Relaxed crystal structures

CsSH (P21/m), relaxed in r2SCAN+rVV10:
{"group": "P2_1/m", "cell": {"a": 4.78, "b": 5.359, "c": 7.171, "beta": 104.3}, "sites": [["Cs", "2e", 0.222, 0.25, 0.2609], ["H", "2e", 0.5223, 0.25, 0.9084], ["S", "2e", 0.2803, 0.25, 0.7648]]}

LiSH (Pcca), relaxed in r2SCAN+rVV10:
{"group": "Pcca", "cell": {"a": 12.152, "b": 3.901, "c": 7.797}, "sites": [["Li", "8f", 0.125, 0.4999, 0.001], ["H", "4c", 0, 0.8793, 0.25], ["H", "4d", 0.25, 0, 0.314], ["S", "4c", 0, 0.5343, 0.25], ["S", "4d", 0.25, 0, 0.4866]]}

Si2H2S3 (P-421c), relaxed in r2SCAN+rVV10:
{"group": "P-42_1c", "cell": {"a": 7.661, "c": 8.725}, "sites": [["Si", "8e", 0.0664, 0.2083, 0.1341], ["H", "8e", 0.1112, 0.3593, 0.2312], ["S", "4c", 0, 0, 0.2862], ["S", "8e", 0.1503, 0.706, 0.9984]]}

RbSH (I4/m), relaxed in r2SCAN+rVV10:
{"group": "I4/m", "cell": {"a": 7.819, "c": 8.659}, "sites": [["Rb", "4d", 0, 0.5, 0.25], ["Rb", "4e", 0, 0, 0.2345], ["H", "8h", 0.2559, 0.4194, 0], ["S", "8h", 0.2457, 0.7444, 0]]}
